Relaxed structures from a DFT study of Ge on C's site in B4C (Cm)

They can include metastable forms and reference structures, such as a clean host or a free molecule. Learned potentials proposed many of the starting structures, and made any amorphous part.

A periodic cell (B96C23Ge), relaxed in r2SCAN:
120
Lattice="-4.8622 0 8.8409 -8.7521 -5.594 -0.0004 8.7521 -5.594 0.0004" pbc="T T T"
B -4.353 -8.405 0.008
B -0.006 -5.597 0.005
B -4.353 -2.789 0.007
B 0.917 -9.742 0.446
B 0.92 -1.45 0.445
B -3.485 -6.963 0.538
B 0.869 -7.031 0.526
B 5.264 -6.949 0.535
B -3.482 -4.228 0.536
B 0.867 -4.16 0.526
B 5.266 -4.242 0.534
B -0.523 -10.265 1.318
B -1.972 -9.297 1.341
B -6.316 -6.505 1.274
B -6.316 -4.689 1.272
B -1.972 -1.897 1.339
B -0.522 -0.925 1.318
B -4.919 -7.492 1.413
B -1.984 -7.496 1.354
B 3.817 -7.482 1.435
B -0.571 -6.502 1.438
B 2.381 -6.499 1.355
B -0.572 -4.688 1.436
B 2.381 -4.694 1.352
B -4.919 -3.698 1.414
B -1.984 -3.697 1.356
B 3.817 -3.708 1.439
B 1.015 -9.748 2.168
B 1.016 -1.444 2.167
B -3.427 -6.974 2.28
B 0.936 -7.023 2.279
B 5.331 -6.968 2.283
B -3.425 -4.218 2.279
B 0.935 -4.168 2.278
B 5.333 -4.224 2.282
B -8.573 -5.596 2.579
B -6.856 -5.596 2.686
B -2.548 -8.391 2.801
B 1.81 -5.595 2.798
B -2.549 -2.8 2.801
B -4.352 -8.393 2.903
B 0.016 -5.596 2.911
B -4.354 -2.8 2.901
C 1.046 -8.425 3.08
C -3.309 -5.596 3.104
C 5.398 -5.597 3.099
C 1.046 -2.767 3.082
B -0.294 -8.398 3.591
B -4.651 -5.596 3.587
B 4.062 -5.596 3.574
B -0.295 -2.792 3.592
C -1.63 -8.352 4.114
C -6.004 -5.595 4.059
C 2.737 -5.595 4.1
C -1.631 -2.838 4.113
Ge -9.306 -5.596 4.263
C -5.092 -8.39 4.391
B 1.917 -8.406 4.42
B -2.446 -5.597 4.432
C -0.708 -5.595 4.407
C -5.092 -2.8 4.391
B 1.917 -2.787 4.42
B 6.19 -5.597 4.482
B -5.962 -6.953 4.941
B 2.795 -6.965 4.944
B -5.959 -4.239 4.94
B 2.797 -4.226 4.944
B -1.654 -9.672 5.024
B -1.568 -7.008 4.958
B -1.571 -4.184 4.958
B -1.654 -1.518 5.021
B -4.455 -9.286 5.778
B -4.443 -7.488 5.758
B -0.059 -6.494 5.777
B -0.059 -4.699 5.774
B -4.444 -3.706 5.76
B -4.455 -1.909 5.776
B -3.05 -10.271 5.891
B -7.382 -7.504 5.907
B 1.361 -7.485 5.857
B -8.797 -6.563 5.926
B -3.014 -6.501 5.867
B -3.014 -4.689 5.865
B -8.799 -4.628 5.925
B -7.382 -3.686 5.907
B 1.361 -3.706 5.86
B -3.05 -0.92 5.893
B -1.514 -9.748 6.74
B -5.869 -6.967 6.696
B -1.489 -7.013 6.706
B 2.874 -6.975 6.685
B -5.869 -4.224 6.696
B -1.491 -4.178 6.706
B 2.876 -4.217 6.684
B -1.513 -1.444 6.738
B -4.997 -8.384 7.204
B -0.613 -5.594 7.224
B -4.998 -2.807 7.204
B -6.772 -8.403 7.339
B -11.164 -5.597 7.332
B -9.375 -5.594 7.27
B -2.413 -5.596 7.338
B -6.773 -2.79 7.339
C -5.743 -5.596 7.526
C 3.023 -5.597 7.478
C -1.348 -8.369 7.552
C -1.346 -2.822 7.551
B -2.692 -8.359 7.991
B -7.086 -5.596 8.006
B 1.688 -5.595 7.983
B -2.691 -2.832 7.987
C -4.035 -8.365 8.468
C -8.413 -5.594 8.543
C 0.353 -5.594 8.504
C -4.034 -2.825 8.467
C -7.493 -8.395 8.825
C -11.855 -5.594 8.767
C -3.135 -5.595 8.826
B 3.924 -5.597 8.76
C -7.493 -2.794 8.824

A periodic cell (B96C23Ge, charge +2), relaxed in r2SCAN:
120
Lattice="-4.8622 0 8.8409 -8.7521 -5.594 -0.0004 8.7521 -5.594 0.0004" pbc="T T T"
B -0.004 -5.596 0.004
B -4.353 -2.782 0.007
B 4.399 -2.816 0.016
B 0.909 -9.74 0.449
B 0.907 -1.453 0.45
B -3.484 -6.964 0.541
B 0.868 -7.031 0.525
B 5.256 -6.943 0.532
B -3.481 -4.222 0.537
B 0.864 -4.158 0.525
B 5.264 -4.246 0.535
B -0.531 -10.266 1.324
B -1.965 -9.295 1.339
B -6.324 -6.511 1.279
B -6.321 -4.692 1.275
B 2.379 -4.695 1.347
B -1.973 -1.893 1.335
B -0.531 -0.926 1.323
B -4.922 -7.494 1.421
B -1.981 -7.497 1.356
B 3.809 -7.476 1.433
B -0.57 -6.497 1.44
B 2.377 -6.496 1.351
B -0.571 -4.687 1.441
B -4.923 -3.698 1.416
B -1.985 -3.693 1.353
B 3.817 -3.713 1.442
B 1.007 -9.743 2.172
B 1.01 -1.448 2.17
B -3.422 -6.97 2.282
B 0.937 -7.019 2.276
B 5.328 -6.967 2.284
B -3.428 -4.219 2.279
B 0.938 -4.166 2.277
B 5.339 -4.224 2.285
B -8.577 -5.598 2.588
B -6.86 -5.597 2.691
B -2.546 -8.388 2.804
B 1.815 -5.592 2.793
B -2.554 -2.798 2.805
B -4.351 -8.392 2.908
B 0.022 -5.593 2.913
B -4.355 -2.804 2.902
C 1.041 -8.419 3.074
C -3.304 -5.594 3.1
C 5.461 -5.596 3.097
C 1.048 -2.769 3.079
B 4.1 -5.598 3.54
B -0.303 -8.382 3.576
B -4.649 -5.596 3.575
B -0.295 -2.802 3.576
C -1.636 -8.361 4.123
C -6.002 -5.596 4.052
C 2.769 -5.591 4.076
C -1.633 -2.824 4.109
Ge -9.293 -5.586 4.278
C -5.092 -8.383 4.385
B 1.918 -8.401 4.401
B -2.445 -5.592 4.426
C -0.706 -5.591 4.401
C -5.095 -2.805 4.378
B 1.92 -2.787 4.408
B 6.167 -5.596 4.505
B 2.802 -6.958 4.923
B -5.958 -6.946 4.932
B -5.955 -4.242 4.925
B 2.805 -4.228 4.926
B -1.678 -9.652 5.048
B -1.562 -7.003 4.955
B -1.566 -4.178 4.956
B -1.67 -1.541 5.05
B -4.465 -9.26 5.763
B -4.439 -7.482 5.754
B 1.361 -7.478 5.84
B -0.051 -6.479 5.768
B -0.056 -4.701 5.769
B -4.439 -3.712 5.75
B 1.365 -3.701 5.848
B -4.471 -1.934 5.752
B -3.067 -10.278 5.927
B -7.367 -7.507 5.878
B -3.005 -6.494 5.858
B -3.006 -4.686 5.859
B -7.361 -3.675 5.871
B -3.053 -0.906 5.926
B -8.823 -6.588 5.973
B -8.833 -4.6 5.98
B -5.861 -6.952 6.695
B -1.481 -7.008 6.707
B 2.877 -6.964 6.673
B -5.864 -4.233 6.687
B -1.487 -4.171 6.709
B 2.878 -4.222 6.678
B -1.543 -9.741 6.77
B -1.532 -1.447 6.774
B -4.994 -8.374 7.206
B -0.61 -5.588 7.226
B -4.994 -2.812 7.201
B -6.772 -8.4 7.348
B -9.389 -5.589 7.297
B -2.41 -5.59 7.343
B -6.776 -2.788 7.34
B -11.175 -5.593 7.363
C -5.741 -5.59 7.52
C 3.013 -5.594 7.479
C -1.341 -8.353 7.555
C -1.351 -2.824 7.566
B -2.69 -8.347 8.004
B -7.073 -5.592 8.034
B 1.68 -5.592 7.99
B -2.7 -2.852 8.007
C -4.038 -8.366 8.471
C 0.346 -5.592 8.509
C -4.048 -2.824 8.469
C -8.413 -5.597 8.552
C -7.495 -8.398 8.823
C -11.874 -5.593 8.779
C -3.135 -5.592 8.822
B 3.911 -5.599 8.765
C -7.488 -2.787 8.825

A periodic cell (B96C23Ge, charge +2, atomic moments summing to 1.6 μB), relaxed in r2SCAN:
120
Lattice="-4.8622 0 8.8409 -8.7521 -5.594 -0.0004 8.7521 -5.594 0.0004" pbc="T T T"
B -4.348 -8.41 0.011
B -0.004 -5.597 0
B -4.354 -2.782 0.01
B 0.907 -9.741 0.448
B 0.909 -1.456 0.447
B -3.482 -6.968 0.543
B 0.865 -7.03 0.522
B 5.258 -6.945 0.532
B -3.483 -4.223 0.539
B 0.864 -4.161 0.523
B 5.268 -4.247 0.53
B -0.532 -10.266 1.319
B -1.965 -9.296 1.335
B -6.323 -6.515 1.283
B 2.377 -6.5 1.347
B -6.322 -4.695 1.273
B 2.38 -4.696 1.345
B -1.976 -1.892 1.335
B -0.53 -0.929 1.319
B -4.92 -7.497 1.42
B -1.979 -7.498 1.356
B 3.811 -7.476 1.436
B -0.571 -6.501 1.436
B -0.572 -4.689 1.437
B -4.927 -3.693 1.422
B -1.984 -3.694 1.357
B 3.818 -3.72 1.438
B 1.005 -9.744 2.173
B 1.007 -1.451 2.17
B -3.42 -6.973 2.283
B 0.936 -7.02 2.273
B 5.327 -6.969 2.283
B -3.424 -4.22 2.283
B 0.937 -4.171 2.275
B 5.343 -4.226 2.283
B -8.583 -5.6 2.581
B -6.859 -5.599 2.691
B -2.544 -8.393 2.802
B 1.814 -5.596 2.791
B -2.552 -2.798 2.804
B -4.347 -8.394 2.905
B 0.019 -5.596 2.91
B -4.354 -2.803 2.904
C 1.046 -8.42 3.073
C -3.306 -5.597 3.101
C 5.461 -5.594 3.095
C 1.047 -2.773 3.075
B 4.099 -5.605 3.533
B -0.297 -8.377 3.571
B -4.65 -5.596 3.576
B -0.296 -2.81 3.573
C -1.63 -8.363 4.12
C -6.004 -5.595 4.053
C 2.77 -5.595 4.072
C -1.632 -2.824 4.112
Ge -9.275 -5.59 4.268
C -5.092 -8.385 4.38
B 1.918 -8.4 4.403
B -2.445 -5.597 4.425
C -0.707 -5.593 4.4
C -5.095 -2.804 4.38
B 1.921 -2.792 4.402
B 6.163 -5.593 4.501
B 2.801 -6.958 4.924
B -5.957 -6.949 4.927
B -5.957 -4.241 4.927
B 2.806 -4.233 4.922
B -1.563 -7.007 4.956
B -1.57 -4.181 4.955
B -1.68 -9.646 5.051
B -1.672 -1.549 5.054
B -4.439 -7.486 5.749
B -4.441 -3.706 5.75
B -4.464 -9.264 5.752
B 1.364 -7.476 5.842
B -0.057 -6.485 5.769
B -0.057 -4.703 5.768
B 1.365 -3.707 5.842
B -4.469 -1.929 5.754
B -3.05 -10.277 5.936
B -7.365 -7.513 5.873
B -3.006 -6.497 5.86
B -3.009 -4.693 5.856
B -7.369 -3.669 5.879
B -3.048 -0.915 5.93
B -8.817 -6.569 5.968
B -8.809 -4.626 5.973
B -5.864 -6.954 6.689
B -1.486 -7.012 6.706
B 2.875 -6.963 6.673
B -5.865 -4.231 6.688
B -1.491 -4.176 6.709
B 2.878 -4.227 6.672
B -1.52 -9.741 6.774
B -1.521 -1.447 6.776
B -4.994 -8.379 7.204
B -0.612 -5.593 7.227
B -4.997 -2.805 7.203
B -6.775 -8.406 7.339
B -9.382 -5.593 7.301
B -2.411 -5.596 7.34
B -6.779 -2.782 7.338
B -11.163 -5.596 7.364
C -5.742 -5.592 7.519
C 3.019 -5.594 7.473
C -1.351 -8.358 7.561
C -1.348 -2.828 7.564
B -2.696 -8.341 8.012
B -7.074 -5.59 8.038
B 1.685 -5.596 7.985
B -2.698 -2.858 8.003
C -4.045 -8.368 8.47
C 0.35 -5.595 8.505
C -4.045 -2.828 8.468
C -8.412 -5.598 8.557
C -7.49 -8.401 8.822
C -11.872 -5.598 8.779
C -3.135 -5.595 8.821
B 3.913 -5.6 8.762
C -7.495 -2.788 8.822

A periodic cell (B96C23Ge, charge -2), relaxed in r2SCAN:
120
Lattice="-4.8622 0 8.8409 -8.7521 -5.594 -0.0004 8.7521 -5.594 0.0004" pbc="T T T"
B -4.358 -8.401 0.005
B 0.9 -9.741 0.46
B 0.854 -7.026 0.515
B 5.26 -6.957 0.523
B -3.49 -6.948 0.538
B -3.488 -4.255 0.526
B 0.845 -4.176 0.521
B 5.256 -4.238 0.53
B 0.904 -1.442 0.468
B -2.003 -7.497 1.347
B -6.33 -6.499 1.28
B -6.329 -4.686 1.274
B 2.367 -4.705 1.347
B -1.984 -1.901 1.343
B -0.537 -10.268 1.353
B -1.991 -9.294 1.354
B -4.934 -7.494 1.406
B 3.807 -7.48 1.415
B -0.591 -6.508 1.435
B 2.365 -6.505 1.351
B -0.589 -4.695 1.435
B -4.926 -3.693 1.401
B -1.995 -3.702 1.356
B 3.799 -3.712 1.428
B -0.538 -0.92 1.357
B 1.002 -9.75 2.181
B 1.006 -1.438 2.191
B -3.452 -6.975 2.271
B 0.915 -7.036 2.286
B 5.316 -6.962 2.269
B -3.438 -4.21 2.271
B 0.925 -4.178 2.277
B 5.308 -4.226 2.272
B -8.59 -5.599 2.648
B -6.864 -5.591 2.696
B -2.587 -8.375 2.784
B 1.822 -5.605 2.798
B -2.561 -2.792 2.795
B -4.38 -8.401 2.889
B 0.014 -5.602 2.904
B -4.364 -2.788 2.884
C 0.991 -8.435 3.113
C -3.316 -5.59 3.099
C 5.4 -5.594 3.06
C 1.035 -2.778 3.087
B -4.652 -5.602 3.586
B -0.305 -2.729 3.605
B -0.362 -8.519 3.667
B 4.151 -5.614 3.753
C -1.718 -8.301 4.097
C -5.999 -5.596 4.067
C 2.746 -5.597 4.105
C -1.641 -2.805 4.109
C -5.11 -8.393 4.389
B 1.909 -8.406 4.428
B -2.448 -5.574 4.425
C -0.709 -5.588 4.4
Ge -9.212 -5.405 4.419
C -5.101 -2.788 4.373
B 1.905 -2.801 4.427
B 6.183 -5.569 4.452
B -5.974 -6.961 4.947
B -1.59 -6.988 4.943
B 2.782 -6.958 4.947
B -5.913 -4.223 4.946
B -1.803 -9.637 4.97
B -1.563 -4.162 4.95
B 2.779 -4.242 4.952
B -1.636 -1.454 5.001
B -4.449 -1.888 5.746
B -3.111 -10.285 5.848
B -4.48 -9.286 5.768
B -4.457 -7.484 5.753
B -0.07 -6.503 5.769
B -0.063 -4.705 5.77
B -4.401 -3.674 5.753
B -3.078 -0.894 5.845
B -7.392 -7.552 5.92
B 1.36 -7.497 5.863
B -3.025 -6.486 5.861
B -3.001 -4.673 5.857
B -7.294 -3.69 5.941
B 1.363 -3.728 5.868
B -8.797 -6.624 5.97
B -8.362 -4.918 6.239
B -10.125 -4.175 6.638
B -1.501 -7.016 6.695
B 2.88 -6.971 6.689
B -5.872 -6.947 6.698
B -5.764 -4.218 6.696
B -1.492 -4.18 6.702
B 2.869 -4.215 6.696
B -1.525 -1.442 6.737
B -4.997 -8.377 7.203
B -0.625 -5.6 7.217
B -4.951 -2.789 7.194
B -6.772 -8.402 7.348
B -11.21 -5.584 7.301
B -2.428 -5.599 7.334
B -6.724 -2.785 7.346
B -9.466 -5.631 7.362
C -1.325 -8.395 7.505
C -5.809 -5.576 7.505
C 3.02 -5.595 7.494
B -7.337 -5.48 7.545
C -1.351 -2.834 7.546
B -2.672 -8.423 7.953
B 1.68 -5.595 7.979
B -2.686 -2.814 8.002
C -4.015 -8.373 8.462
C 0.344 -5.595 8.495
C -4.025 -2.814 8.486
C -8.444 -5.62 8.583
C -7.498 -8.386 8.829
C -11.878 -5.59 8.765
B -4.957 -5.604 8.828
C -3.167 -5.598 8.817
B 3.905 -5.594 8.789
B -9.216 -2.797 8.829
C -7.479 -2.809 8.823

A periodic cell (B96C23Ge, charge -1, atomic moments summing to 0.5 μB), relaxed in r2SCAN:
120
Lattice="-4.8622 0 8.8409 -8.7521 -5.594 -0.0004 8.7521 -5.594 0.0004" pbc="T T T"
B -4.353 -8.4 0.011
B -0.021 -5.599 0
B -4.356 -2.793 0.008
B 0.905 -9.742 0.448
B 0.912 -1.45 0.446
B 0.867 -7.025 0.525
B 5.256 -6.953 0.538
B -3.486 -6.947 0.535
B -3.484 -4.242 0.528
B 0.863 -4.165 0.525
B 5.263 -4.24 0.537
B -0.532 -10.267 1.322
B -1.98 -9.295 1.342
B -6.322 -6.504 1.272
B -6.324 -4.69 1.269
B -1.98 -1.9 1.343
B -0.53 -0.926 1.323
B -4.922 -7.492 1.413
B -1.99 -7.494 1.352
B 3.811 -7.485 1.438
B -0.578 -6.502 1.435
B 2.381 -6.498 1.363
B -0.58 -4.691 1.43
B 2.38 -4.695 1.357
B -4.923 -3.701 1.41
B -1.99 -3.701 1.354
B 3.813 -3.707 1.439
B 1.007 -9.748 2.169
B 1.013 -1.443 2.168
B -3.433 -6.975 2.278
B 0.93 -7.022 2.279
B 5.324 -6.967 2.287
B -3.429 -4.219 2.275
B 0.928 -4.169 2.278
B 5.325 -4.227 2.283
B -8.581 -5.597 2.586
B -6.861 -5.595 2.684
B -2.557 -8.39 2.798
B 1.807 -5.593 2.803
B -2.556 -2.802 2.8
B -4.361 -8.396 2.899
B 0.008 -5.594 2.906
B -4.362 -2.801 2.9
C 1.038 -8.426 3.083
C -3.312 -5.596 3.106
C 5.391 -5.595 3.095
C 1.037 -2.765 3.084
B -0.306 -8.401 3.591
B -4.654 -5.595 3.582
B 4.077 -5.617 3.649
B -0.303 -2.786 3.595
C -1.642 -8.351 4.114
C -6.006 -5.594 4.054
C 2.72 -5.594 4.108
C -1.639 -2.838 4.116
Ge -9.299 -5.588 4.28
C -5.1 -8.389 4.389
B 1.904 -8.406 4.427
B -2.449 -5.595 4.434
C -0.71 -5.595 4.408
C -5.106 -2.805 4.387
B 1.906 -2.785 4.427
B 6.18 -5.598 4.475
B -5.964 -6.952 4.94
B 2.779 -6.959 4.949
B -5.955 -4.237 4.942
B 2.786 -4.228 4.947
B -1.672 -9.677 5.019
B -1.574 -7.007 4.957
B -1.574 -4.182 4.961
B -1.673 -1.509 5.019
B -4.463 -9.286 5.772
B -4.449 -7.489 5.753
B -0.064 -6.498 5.778
B -0.063 -4.699 5.778
B -4.44 -3.693 5.758
B -4.467 -1.896 5.76
B -3.065 -10.272 5.881
B -7.385 -7.493 5.918
B 1.351 -7.497 5.859
B -8.799 -6.556 5.948
B -3.019 -6.5 5.866
B -3.018 -4.687 5.867
B -7.378 -3.706 5.93
B 1.356 -3.701 5.865
B -3.073 -0.912 5.879
B -8.78 -4.652 5.957
B -1.51 -9.755 6.736
B -5.865 -6.953 6.696
B -1.496 -7.015 6.706
B 2.862 -6.975 6.686
B -5.855 -4.235 6.696
B -1.495 -4.179 6.71
B 2.87 -4.212 6.687
B -1.518 -1.441 6.739
B -4.999 -8.378 7.201
B -0.619 -5.598 7.226
B -4.992 -2.807 7.197
B -6.772 -8.397 7.343
B -11.193 -5.6 7.319
B -9.406 -5.599 7.294
B -2.419 -5.598 7.342
B -6.766 -2.789 7.344
C -5.728 -5.594 7.522
C 3.015 -5.592 7.48
C -1.352 -8.371 7.55
C -1.347 -2.822 7.553
B -7.149 -5.564 7.806
B -2.695 -8.367 7.994
B 1.683 -5.604 7.987
B -2.69 -2.831 7.997
C -4.038 -8.365 8.469
C -8.416 -5.601 8.541
C 0.347 -5.597 8.507
C -4.035 -2.825 8.468
C -7.493 -8.386 8.828
C -11.867 -5.595 8.762
C -3.131 -5.598 8.836
B 3.913 -5.596 8.764
C -7.495 -2.801 8.827

A periodic cell (B96C23Ge, charge +1, atomic moments summing to 0.8 μB), relaxed in r2SCAN:
120
Lattice="-4.8622 0 8.8409 -8.7521 -5.594 -0.0004 8.7521 -5.594 0.0004" pbc="T T T"
B -4.352 -8.407 0.011
B -0.004 -5.596 0.002
B -4.352 -2.787 0.008
B 0.913 -9.742 0.448
B 0.913 -1.453 0.448
B -3.484 -6.964 0.54
B 0.87 -7.031 0.523
B 5.261 -6.947 0.533
B -3.481 -4.227 0.537
B 0.867 -4.16 0.525
B 5.266 -4.244 0.534
B -0.527 -10.266 1.322
B -1.969 -9.297 1.34
B -6.32 -6.509 1.277
B -6.319 -4.691 1.274
B 2.381 -4.695 1.349
B -1.972 -1.897 1.336
B -0.527 -0.927 1.322
B -4.921 -7.493 1.415
B -1.982 -7.496 1.355
B 3.814 -7.48 1.434
B -0.57 -6.501 1.436
B 2.38 -6.499 1.351
B -0.571 -4.689 1.435
B -4.921 -3.699 1.415
B -1.983 -3.698 1.354
B 3.818 -3.711 1.439
B 1.011 -9.747 2.17
B 1.014 -1.447 2.169
B -3.425 -6.973 2.281
B 0.937 -7.022 2.275
B 5.331 -6.968 2.282
B -3.426 -4.219 2.279
B 0.937 -4.169 2.276
B 5.336 -4.224 2.283
B -8.575 -5.598 2.584
B -6.858 -5.597 2.688
B -2.547 -8.39 2.802
B 1.812 -5.595 2.794
B -2.55 -2.8 2.801
B -4.352 -8.393 2.904
B 0.018 -5.596 2.91
B -4.353 -2.803 2.901
C 1.045 -8.423 3.076
C -3.306 -5.596 3.102
C 5.428 -5.597 3.098
C 1.048 -2.77 3.079
B -0.298 -8.388 3.581
B -4.65 -5.597 3.58
B 4.079 -5.597 3.557
B -0.294 -2.8 3.583
C -1.632 -8.357 4.118
C -6.003 -5.597 4.055
C 2.752 -5.594 4.087
C -1.631 -2.832 4.111
Ge -9.3 -5.594 4.267
C -5.091 -8.388 4.388
B 1.918 -8.404 4.409
B -2.445 -5.595 4.428
C -0.705 -5.593 4.403
C -5.094 -2.803 4.383
B 1.919 -2.788 4.413
B 6.179 -5.598 4.493
B -5.959 -6.951 4.936
B 2.798 -6.962 4.932
B -5.957 -4.242 4.932
B 2.801 -4.228 4.934
B -1.667 -9.661 5.036
B -1.564 -7.006 4.956
B -1.567 -4.182 4.957
B -1.662 -1.53 5.035
B -4.46 -9.273 5.769
B -4.441 -7.486 5.756
B 1.361 -7.483 5.847
B -0.055 -6.487 5.772
B -0.057 -4.701 5.771
B -4.441 -3.71 5.754
B -4.464 -1.923 5.761
B -3.059 -10.276 5.91
B -7.373 -7.508 5.891
B -8.811 -6.577 5.949
B -3.008 -6.499 5.862
B -3.009 -4.689 5.861
B -7.37 -3.68 5.887
B 1.363 -3.705 5.853
B -3.05 -0.911 5.911
B -8.818 -4.617 5.951
B -5.865 -6.962 6.696
B -1.485 -7.012 6.706
B 2.876 -6.969 6.677
B -5.866 -4.229 6.691
B -1.488 -4.176 6.707
B 2.877 -4.221 6.68
B -1.529 -9.745 6.755
B -1.523 -1.446 6.757
B -4.995 -8.381 7.205
B -0.611 -5.593 7.225
B -4.995 -2.809 7.202
B -6.773 -8.403 7.343
B -11.169 -5.595 7.348
B -9.382 -5.593 7.283
B -2.411 -5.595 7.339
B -6.774 -2.789 7.339
C -5.741 -5.594 7.522
C 3.018 -5.596 7.479
C -1.344 -8.363 7.554
C -1.348 -2.825 7.558
B -2.691 -8.353 7.998
B -7.079 -5.596 8.02
B 1.684 -5.594 7.987
B -2.695 -2.843 7.998
C -4.036 -8.367 8.469
C -8.413 -5.596 8.546
C 0.35 -5.594 8.507
C -4.04 -2.825 8.467
C -7.492 -8.396 8.824
C -11.865 -5.595 8.773
C -3.133 -5.594 8.823
B 3.917 -5.599 8.764
C -7.49 -2.793 8.824

A periodic cell (B96C23Ge), relaxed in r2SCAN:
120
Lattice="-4.8622 0 8.8409 -8.7521 -5.594 -0.0004 8.7521 -5.594 0.0004" pbc="T T T"
B -0.002 -5.595 0
B -4.385 -2.803 0.005
B 4.366 -2.791 0.005
B 0.834 -9.743 0.493
B -3.495 -6.963 0.508
B 0.873 -7.027 0.527
B 5.219 -6.955 0.538
B -3.491 -4.224 0.508
B 0.871 -4.16 0.526
B 5.221 -4.232 0.537
B 0.835 -1.443 0.491
B -2.022 -9.294 1.332
B -1.988 -7.504 1.323
B -6.427 -6.489 1.296
B -6.426 -4.7 1.295
B 2.378 -4.692 1.349
B -1.987 -3.685 1.325
B -2.022 -1.895 1.333
B -0.621 -10.27 1.39
B -4.961 -7.447 1.44
B -0.57 -6.503 1.431
B 2.378 -6.498 1.352
B -0.57 -4.683 1.429
B -4.959 -3.739 1.442
B -0.621 -0.915 1.393
B 3.793 -7.499 1.452
B 3.793 -3.688 1.455
B 0.876 -9.744 2.224
B 0.879 -1.443 2.223
B -3.391 -6.971 2.257
B 0.939 -7.013 2.275
B 5.31 -6.968 2.281
B -3.388 -4.213 2.257
B 0.938 -4.173 2.275
B 5.312 -4.218 2.28
B -7.121 -5.594 2.61
B -2.555 -8.398 2.798
B -8.81 -5.594 2.844
B 1.82 -5.592 2.795
B -2.555 -2.786 2.799
B -4.347 -8.402 2.933
B 0.033 -5.593 2.918
B -4.347 -2.786 2.933
C -2.967 -5.591 3.019
C 1.073 -8.39 3.095
B -4.343 -5.591 3.115
C 5.445 -5.593 3.102
C 1.074 -2.797 3.095
B -0.267 -8.39 3.571
B 4.104 -5.594 3.582
B -0.266 -2.797 3.572
C -1.602 -8.388 4.085
Ge -5.973 -5.59 4.056
C 2.768 -5.593 4.085
C -1.601 -2.796 4.085
C -5.059 -8.462 4.433
B 1.93 -8.333 4.435
C -9.46 -5.59 4.377
B -2.363 -5.595 4.433
C -0.651 -5.593 4.434
B 1.928 -2.856 4.434
C -5.057 -2.724 4.434
B -2.431 0 4.421
B -1.555 -9.751 4.945
B -1.55 -1.434 4.943
B -5.893 -7.168 5.039
B -1.532 -7.034 4.962
B 2.816 -6.922 4.962
B 2.818 -4.265 4.961
B -1.536 -4.152 4.962
B -5.891 -4.019 5.042
B -4.417 -9.334 5.796
B -4.394 -7.546 5.801
B -8.788 -6.499 5.764
B -0.038 -6.487 5.797
B -8.789 -4.688 5.763
B -0.039 -4.701 5.794
B -4.393 -3.644 5.805
B -4.416 -1.856 5.795
B -2.992 -10.29 5.857
B -7.375 -7.529 5.879
B 1.374 -7.45 5.875
B -2.996 -6.507 5.855
B -2.997 -4.679 5.852
B -7.374 -3.656 5.881
B 1.374 -3.735 5.877
B -2.991 -0.897 5.858
B -1.481 -9.766 6.693
B -5.856 -7.008 6.729
B -1.483 -7.016 6.705
B 2.883 -6.949 6.709
B -5.855 -4.177 6.729
B -1.485 -4.17 6.704
B 2.884 -4.238 6.708
B -1.479 -1.421 6.691
B -4.985 -8.417 7.235
B -9.357 -5.593 7.209
B -0.618 -5.592 7.229
B -4.985 -2.769 7.235
B -6.786 -8.418 7.346
B -11.163 -5.595 7.309
B -2.407 -5.594 7.327
B -6.787 -2.77 7.346
C -1.36 -8.396 7.525
C -5.722 -5.594 7.508
C 2.979 -5.594 7.526
C -1.36 -2.791 7.524
B -2.705 -8.39 7.993
B -7.064 -5.593 7.981
B 1.642 -5.597 8.009
B -2.705 -2.795 7.994
C -4.039 -8.385 8.505
C -8.402 -5.592 8.497
C 0.309 -5.593 8.53
C -4.04 -2.799 8.505
C -7.521 -8.413 8.816
C -11.921 -5.592 8.772
C -3.128 -5.593 8.818
B 3.856 -5.594 8.818
C -7.52 -2.77 8.817
